Relaxed structures: R-3m PdCoO2(01-15) on Fm-3m TaC(100)

4 cells of PdCoO2(01-15) on 8 of TaC(100), with [12-3-1] along [01-3]; the film is strained by +3.4% and −5.0% in the plane and +1.5% along its normal. The learned potential PET-MAD placed the film on the substrate, for up to three pairs of terminations. DFT then relaxed up to 6 Å on each side of the interface, with the rest of the substrate held and the rest of the film rigid, and the same atoms of each slab alone.

The interface (48 C, 24 Co, 48 O, 24 Pd and 48 Ta atoms), relaxed in r2SCAN+rVV10:
192
Lattice="3.1504 6.3008 0 -9.4512 6.3008 0 0 0 38.4" pbc="T T F"
C -3.147 3.153 7.042
C 0.004 3.153 7.042
C -9.447 6.303 7.042
C -6.297 6.303 7.042
C -3.147 6.303 7.042
C 0.004 6.303 7.042
C -6.297 9.454 7.042
C -3.147 9.454 7.042
Ta -1.571 1.579 7.264
Ta -4.722 4.73 7.264
Ta -1.571 4.73 7.264
Ta 1.579 4.73 7.264
Ta -7.872 7.88 7.264
Ta -4.722 7.88 7.264
Ta -1.571 7.88 7.264
Ta -4.722 11.03 7.264
C -1.575 1.576 9.322
C -4.725 4.726 9.322
C -1.575 4.726 9.322
C 1.576 4.726 9.322
C -7.875 7.876 9.322
C -4.725 7.876 9.322
C -1.575 7.876 9.322
C -4.725 11.027 9.322
Ta 0 0 9.401
Ta -3.15 3.15 9.401
Ta 0 3.15 9.401
Ta -6.3 6.301 9.401
Ta -3.15 6.301 9.401
Ta 0 6.301 9.401
Ta -6.3 9.451 9.401
Ta -3.15 9.451 9.401
C 0 0 11.573
Ta -1.575 1.575 11.573
C -3.15 3.15 11.573
C 0 3.15 11.573
Ta -4.726 4.726 11.573
Ta -1.575 4.726 11.573
Ta 1.575 4.726 11.573
C -6.301 6.301 11.573
C -3.15 6.301 11.573
C 0 6.301 11.573
Ta -7.876 7.876 11.573
Ta -4.726 7.876 11.573
Ta -1.575 7.876 11.573
C -6.301 9.451 11.573
C -3.15 9.451 11.573
Ta -4.726 11.026 11.573
C -1.577 1.572 13.784
Ta 0.001 3.143 13.756
Ta -3.148 3.152 13.828
C -4.723 4.726 13.789
C -1.574 4.724 13.776
C 1.575 4.72 13.779
Ta -6.297 6.302 13.787
Ta -3.164 6.303 13.839
Ta 0.003 6.301 13.809
C -7.88 7.869 13.769
C -4.726 7.876 13.806
C -1.578 7.873 13.788
Ta -6.304 9.437 13.828
Ta -3.149 9.455 13.829
C -4.723 11.028 13.802
Ta -6.295 12.596 13.824
Ta -1.518 1.599 15.985
C -3.149 3.141 16.031
C 0.002 3.145 16.009
Ta -1.568 4.697 15.994
Ta 1.534 4.701 15.979
Ta -4.742 4.755 15.979
C 0.003 6.303 15.991
Ta -4.744 7.841 16.045
Ta -7.871 7.856 15.965
Ta -1.588 7.854 16
C -3.155 9.44 16.007
C -6.301 9.454 16.005
Ta -4.701 11.054 16.027
C -9.444 6.298 16.067
C -6.303 6.304 16.09
C -3.143 6.283 16.079
Ta -3.102 3.099 18.148
Ta 0.028 6.284 18.113
Ta -6.444 9.417 18.086
Ta -3.081 9.516 18.096
C -1.553 4.705 18.227
C 1.499 4.667 18.164
Ta -3.149 6.185 18.243
Ta -9.408 6.367 18.199
C -7.897 7.897 18.219
C -1.547 7.882 18.235
C -1.564 1.57 18.283
C -4.747 7.905 18.345
C -4.715 11.022 18.297
C -4.731 4.703 18.405
Ta -6.271 6.336 18.526
Ta -0.075 3.171 18.708
Pd -4.771 9.404 20.031
Pd 2.013 4.758 20.117
Pd -2.502 7.826 20.113
Pd -0.337 6.372 20.54
O -0.699 3.372 20.632
O -5.69 6.529 20.569
O -3.221 5.041 20.716
Co -2.662 3.258 20.895
Co -5.077 4.751 20.889
Co -7.506 6.31 20.949
O -7.938 8.085 20.898
Co -0.313 1.566 20.995
O -2.179 1.467 21.19
O -1.36 9.305 21.18
O -3.832 10.803 21.181
O -6.207 12.36 21.222
Pd -4.577 7.686 21.971
Pd 0.254 4.47 22.127
Pd -2.305 6.096 22.141
Pd -6.889 9.236 22.092
O -5.17 4.699 22.838
O -0.444 1.523 22.944
O -7.524 6.237 22.929
O -2.797 3.111 22.958
Co -1.52 9.197 23.039
Co -3.9 10.744 23.041
Co 0.825 7.621 23.07
Co -6.257 12.318 23.086
O 1.297 5.781 23.232
O -1.092 7.364 23.216
O -3.445 8.916 23.166
O -5.785 10.502 23.211
Pd 0.617 2.699 24.122
Pd -1.756 4.278 24.135
Pd -4.143 5.872 24.075
Pd -6.471 7.424 24.102
O -1.646 9.106 24.943
O -3.987 10.668 24.944
O 0.723 7.524 24.957
O -6.356 12.242 24.97
Co 1.211 5.724 25.107
Co -1.159 7.304 25.096
Co -3.52 8.864 25.082
Co -5.871 10.442 25.099
O -3.048 7.062 25.247
O -5.398 8.639 25.249
O 1.694 3.919 25.256
O -0.671 5.502 25.256
Pd -1.358 2.427 26.125
Pd -3.72 4.002 26.125
Pd -6.083 5.577 26.125
Pd -8.446 7.152 26.125
O 1.124 5.655 26.983
O -1.238 7.231 26.983
O -3.601 8.806 26.983
O -5.964 10.381 26.983
Co 1.6 3.852 27.143
Co -0.763 5.427 27.143
Co -3.126 7.003 27.143
Co -5.489 8.578 27.143
O -0.279 3.634 27.287
O -2.642 5.209 27.287
O -5.005 6.785 27.287
O -7.368 8.36 27.287
Pd 2.198 6.864 28.136
Pd -0.165 8.439 28.136
Pd -2.528 10.014 28.136
Pd -4.89 11.589 28.136
O 1.518 3.798 29.037
O -0.845 5.374 29.037
O -3.208 6.949 29.037
O -5.571 8.524 29.037
Co -0.371 3.571 29.194
Co -2.734 5.146 29.194
Co -5.096 6.721 29.194
Co -7.459 8.296 29.194
O 0.117 1.777 29.296
O -2.245 3.352 29.296
O -4.608 4.928 29.296
O -6.971 6.503 29.296
Pd 0.274 6.617 30.137
Pd -2.089 8.192 30.137
Pd -4.452 9.767 30.137
Pd -6.814 11.342 30.137
Co -0.018 1.637 31.113
Co -2.381 3.212 31.113
O -0.509 3.446 31.057
Co -4.744 4.787 31.113
O -2.872 5.021 31.057
Co -7.107 6.362 31.113
O -5.234 6.596 31.057
O -7.597 8.172 31.057
O -1.855 1.466 31.342
O -4.218 3.041 31.342
O -6.581 4.617 31.342
O -8.943 6.192 31.342

The strained slab of R-3m PdCoO2(01-15) alone (24 Co, 48 O and 24 Pd atoms), relaxed in r2SCAN+rVV10:
96
Lattice="3.1504 6.3008 0 -9.4512 6.3008 0 0 0 25.6" pbc="T T F"
Pd 2.196 4.804 7.217
Pd -0.167 6.379 7.217
Pd -2.53 7.955 7.217
Pd -4.893 9.53 7.217
O -0.812 3.476 7.898
O -3.175 5.051 7.898
O -5.538 6.626 7.898
O -7.9 8.201 7.898
Co -0.291 1.727 8.102
Co -2.653 3.302 8.102
Co -5.016 4.877 8.102
Co -7.379 6.452 8.102
O -2.187 1.469 8.176
O -4.55 3.044 8.176
O -6.913 4.619 8.176
O -9.276 6.194 8.176
Pd 0.219 4.613 9.131
Pd -2.143 6.189 9.131
Pd -4.506 7.764 9.131
Pd -6.869 9.339 9.131
O -0.423 1.585 9.944
O -2.785 3.16 9.944
O -5.148 4.736 9.944
O -7.511 6.311 9.944
Co 0.846 7.662 10.08
Co -1.516 9.238 10.08
Co -3.879 10.813 10.08
Co -6.242 12.388 10.08
O 1.323 5.857 10.241
O -1.04 7.432 10.241
O -3.402 9.007 10.241
O -5.765 10.583 10.241
Pd 0.645 2.785 11.117
Pd -1.718 4.36 11.117
Pd -4.08 5.935 11.117
Pd -6.443 7.511 11.117
O 0.759 7.597 11.975
O -1.604 9.172 11.975
O -3.967 10.748 11.975
O -6.33 12.323 11.975
Co 1.24 5.795 12.124
Co -1.123 7.37 12.124
Co -3.486 8.945 12.124
Co -5.849 10.52 12.124
O 1.717 3.991 12.273
O -0.646 5.566 12.273
O -3.008 7.141 12.273
O -5.371 8.717 12.273
Pd -1.327 2.502 13.15
Pd -3.69 4.077 13.15
Pd -6.052 5.652 13.15
Pd -8.415 7.228 13.15
O 1.155 5.731 14.008
O -1.208 7.306 14.008
O -3.571 8.881 14.008
O -5.933 10.456 14.008
Co 1.63 3.927 14.168
Co -0.732 5.503 14.168
Co -3.095 7.078 14.168
Co -5.458 8.653 14.168
O -0.249 3.709 14.311
O -2.611 5.285 14.311
O -4.974 6.86 14.311
O -7.337 8.435 14.311
Pd -0.922 0.638 15.16
Pd -3.284 2.213 15.16
Pd -5.647 3.788 15.16
Pd -8.01 5.364 15.16
O 1.548 3.874 16.062
O -0.814 5.449 16.062
O -3.177 7.024 16.062
O -5.54 8.599 16.062
Co -0.34 3.646 16.219
Co -2.703 5.221 16.219
Co -5.066 6.796 16.219
Co -7.428 8.371 16.219
O 0.148 1.853 16.321
O -2.215 3.428 16.321
O -4.577 5.003 16.321
O -6.94 6.578 16.321
Pd 0.305 6.692 17.162
Pd -2.058 8.267 17.162
Pd -4.421 9.842 17.162
Pd -6.784 11.417 17.162
Co 0.012 1.712 18.138
Co -2.35 3.287 18.138
O -0.478 3.521 18.082
Co -4.713 4.862 18.138
O -2.841 5.096 18.082
Co -7.076 6.438 18.138
O -5.204 6.672 18.082
O -7.567 8.247 18.082
O -1.824 1.541 18.367
O -4.187 3.117 18.367
O -6.55 4.692 18.367
O -8.913 6.267 18.367

The interface (48 C, 24 Co, 48 O, 24 Pd and 48 Ta atoms), relaxed in r2SCAN+rVV10:
192
Lattice="3.1504 6.3008 0 -9.4512 6.3008 0 0 0 38.4" pbc="T T F"
C -3.147 3.153 7.001
C 0.004 3.153 7.001
C -9.447 6.303 7.001
C -6.297 6.303 7.001
C -3.147 6.303 7.001
C 0.004 6.303 7.001
C -6.297 9.454 7.001
C -3.147 9.454 7.001
Ta -1.571 1.579 7.224
Ta -4.722 4.73 7.224
Ta -1.571 4.73 7.224
Ta 1.579 4.73 7.224
Ta -7.872 7.88 7.224
Ta -4.722 7.88 7.224
Ta -1.571 7.88 7.224
Ta -4.722 11.03 7.224
C -1.575 1.576 9.282
C -4.725 4.726 9.282
C -1.575 4.726 9.282
C 1.576 4.726 9.282
C -7.875 7.876 9.282
C -4.725 7.876 9.282
C -1.575 7.876 9.282
C -4.725 11.027 9.282
Ta 0 0 9.361
Ta -3.15 3.15 9.361
Ta 0 3.15 9.361
Ta -6.3 6.301 9.361
Ta -3.15 6.301 9.361
Ta 0 6.301 9.361
Ta -6.3 9.451 9.361
Ta -3.15 9.451 9.361
C 0 0 11.533
Ta -1.575 1.575 11.533
C -3.15 3.15 11.533
C 0 3.15 11.533
Ta -4.726 4.726 11.533
Ta -1.575 4.726 11.533
Ta 1.575 4.726 11.533
C -6.301 6.301 11.533
C -3.15 6.301 11.533
C 0 6.301 11.533
Ta -7.876 7.876 11.533
Ta -4.726 7.876 11.533
Ta -1.575 7.876 11.533
C -6.301 9.451 11.533
C -3.15 9.451 11.533
Ta -4.726 11.026 11.533
C -1.572 1.582 13.736
C -4.733 4.724 13.743
C -1.578 4.731 13.732
C -7.875 7.874 13.731
C -1.577 7.878 13.743
C -4.727 11.027 13.733
Ta -0.003 3.149 13.781
Ta -3.158 3.15 13.809
C 1.572 4.729 13.751
Ta -9.445 6.305 13.777
Ta -6.292 6.311 13.807
Ta -3.165 6.299 13.779
Ta 0.004 6.31 13.764
C -4.725 7.88 13.751
Ta -6.306 9.446 13.79
Ta -3.149 9.452 13.762
Ta -1.575 1.559 15.95
Ta -1.575 4.758 15.946
Ta -7.909 7.865 15.931
C -3.153 3.149 15.993
C -0.01 3.153 16.022
Ta -4.739 4.717 15.961
Ta 1.572 4.745 15.966
C -6.298 6.308 16.021
C -3.158 6.294 16.024
C -0.006 6.305 15.979
C 3.147 6.296 16.029
Ta -4.661 7.894 15.971
Ta -1.616 7.857 15.961
C -6.3 9.458 15.959
Ta -4.721 11.018 15.959
C -3.147 9.46 16.067
Ta -3.141 3.177 18.071
C -1.603 4.699 18.138
Ta -6.329 6.307 18.124
C -1.54 7.872 18.147
Ta -6.33 9.396 18.052
C -4.714 11.069 18.108
C -1.533 1.596 18.191
Ta -0.017 3.128 18.17
C 1.494 4.721 18.212
Ta 0.015 6.359 18.179
C -7.891 7.85 18.221
C -4.743 4.729 18.267
Ta -9.42 6.282 18.267
Ta -3.186 6.25 18.284
C -4.696 7.899 18.289
Ta -3.131 9.507 18.472
O 0.31 6.895 20.201
O -6.646 11.737 20.182
Co 0.877 5.094 20.344
Co -1.548 6.726 20.348
O -2.242 8.578 20.278
O -4.334 9.932 20.261
O -3.409 6.309 20.379
Co -4.08 8.115 20.393
Co -6.265 9.845 20.391
O 1.307 3.309 20.535
O -1.014 4.886 20.57
O -5.93 7.971 20.603
Pd -1.77 1.828 21.398
Pd -4.187 3.393 21.437
Pd -6.49 4.896 21.456
Pd -8.806 6.554 21.464
O 0.754 5.071 22.255
O -1.649 6.622 22.256
O -4.015 8.146 22.278
Co 1.213 3.259 22.424
Co -1.128 4.838 22.404
Co -3.525 6.353 22.401
O -6.368 9.761 22.384
Co -5.904 7.964 22.453
O -0.677 3.03 22.562
O -3.021 4.563 22.56
O -5.423 6.147 22.576
O -7.768 7.76 22.618
Pd 1.802 6.262 23.436
Pd -0.577 7.819 23.436
Pd -2.946 9.366 23.458
Pd -5.315 10.961 23.507
O 1.108 3.191 24.322
O -1.249 4.758 24.315
O -3.603 6.323 24.283
O -5.966 7.894 24.345
Co -0.768 2.958 24.456
Co -3.125 4.518 24.452
Co -5.491 6.096 24.462
Co -7.852 7.689 24.478
O -0.287 1.156 24.614
O -2.654 2.718 24.61
O -5.018 4.287 24.608
O -7.37 5.885 24.623
Pd 2.177 4.385 25.484
Pd -0.186 5.961 25.484
Pd -2.549 7.536 25.484
Pd -4.912 9.111 25.484
O -0.851 2.889 26.35
O -3.214 4.464 26.35
O -5.577 6.04 26.35
O -7.939 7.615 26.35
Co -0.376 1.084 26.5
Co -2.739 2.659 26.5
Co -5.101 4.235 26.5
Co -7.464 5.81 26.5
O 0.89 7.161 26.662
O -1.473 8.736 26.662
O -3.835 10.311 26.662
O -6.198 11.886 26.662
Pd 0.221 4.099 27.503
Pd -2.141 5.675 27.503
Pd -4.504 7.25 27.503
Pd -6.867 8.825 27.503
O -0.458 1.028 28.384
O -2.821 2.604 28.384
O -5.184 4.179 28.384
O -7.547 5.754 28.384
Co 0.809 7.1 28.552
Co -1.554 8.675 28.552
Co -3.917 10.25 28.552
Co -6.28 11.825 28.552
O 1.289 5.298 28.694
O -1.074 6.873 28.694
O -3.437 8.448 28.694
O -5.8 10.023 28.694
Pd 0.642 2.292 29.487
Pd -1.721 3.867 29.487
Pd -4.084 5.443 29.487
Pd -6.447 7.018 29.487
Co 1.152 5.155 30.538
Co -1.211 6.73 30.538
O 0.692 6.987 30.457
Co -3.573 8.305 30.538
O -1.671 8.562 30.457
Co -5.936 9.88 30.538
O -4.034 10.137 30.457
O -6.396 11.713 30.457
O 1.675 3.406 30.758
O -0.687 4.982 30.758
O -3.05 6.557 30.758
O -5.413 8.132 30.758
Pd -1.353 2.1 31.398
Pd -3.716 3.676 31.398
Pd -6.079 5.251 31.398
Pd -8.442 6.826 31.398

The strained slab of R-3m PdCoO2(01-15) alone (24 Co, 48 O and 24 Pd atoms), relaxed in r2SCAN+rVV10:
96
Lattice="3.1504 6.3008 0 -9.4512 6.3008 0 0 0 25.6" pbc="T T F"
O 0.35 6.958 7.25
O -2.012 8.533 7.25
O -4.375 10.108 7.249
O -6.738 11.683 7.25
O 1.361 3.387 7.522
O -1.002 4.962 7.522
Co 0.875 5.207 7.453
O -3.365 6.537 7.522
Co -1.488 6.783 7.453
O -5.728 8.112 7.522
Co -3.851 8.358 7.454
Co -6.214 9.933 7.453
Pd -1.776 1.824 8.43
Pd -4.139 3.399 8.43
Pd -6.501 4.974 8.43
Pd -8.864 6.549 8.43
O 0.759 5.083 9.277
O -1.604 6.658 9.277
O -3.967 8.233 9.277
O -6.329 9.809 9.277
Co 1.241 3.286 9.383
Co -1.122 4.861 9.383
Co -3.485 6.436 9.383
Co -5.848 8.011 9.383
O -0.647 3.056 9.543
O -3.01 4.631 9.543
O -5.372 6.207 9.543
O -7.735 7.782 9.543
Pd 1.823 6.29 10.426
Pd -0.54 7.865 10.426
Pd -2.902 9.441 10.426
Pd -5.265 11.016 10.426
O 1.149 3.221 11.291
O -1.214 4.796 11.291
O -3.577 6.371 11.291
O -5.94 7.947 11.291
Co -0.729 2.999 11.425
Co -3.092 4.574 11.425
Co -5.455 6.149 11.425
Co -7.817 7.724 11.425
O -0.254 1.193 11.58
O -2.617 2.768 11.58
O -4.98 4.343 11.58
O -7.343 5.919 11.58
Pd 2.209 4.426 12.452
Pd -0.153 6.001 12.452
Pd -2.516 7.577 12.452
Pd -4.879 9.152 12.452
O -0.819 2.93 13.317
O -3.181 4.505 13.317
O -5.544 6.08 13.317
O -7.907 7.656 13.317
Co -0.344 1.125 13.468
Co -2.706 2.7 13.468
Co -5.069 4.276 13.468
Co -7.432 5.851 13.468
O 0.923 7.202 13.629
O -1.44 8.777 13.629
O -3.803 10.352 13.629
O -6.166 11.927 13.629
Pd 0.254 4.14 14.471
Pd -2.109 5.715 14.471
Pd -4.472 7.291 14.471
Pd -6.834 8.866 14.471
O -0.426 1.069 15.351
O -2.789 2.644 15.351
O -5.152 4.22 15.351
O -7.514 5.795 15.351
Co 0.841 7.141 15.519
Co -1.522 8.716 15.519
Co -3.884 10.291 15.519
Co -6.247 11.866 15.519
O 1.321 5.339 15.661
O -1.042 6.914 15.661
O -3.404 8.489 15.661
O -5.767 10.064 15.661
Pd 0.674 2.333 16.454
Pd -1.689 3.908 16.454
Pd -4.051 5.483 16.454
Pd -6.414 7.059 16.454
O 0.724 7.028 17.425
O -1.638 8.603 17.425
O -4.001 10.178 17.425
O -6.364 11.754 17.425
Co 1.185 5.196 17.506
Co -1.178 6.771 17.506
Co -3.541 8.346 17.506
Co -5.904 9.921 17.506
O 1.708 3.447 17.726
O -0.655 5.022 17.726
O -3.018 6.598 17.726
O -5.38 8.173 17.726
Pd -1.321 2.141 18.365
Pd -3.684 3.716 18.365
Pd -6.046 5.292 18.365
Pd -8.409 6.867 18.365
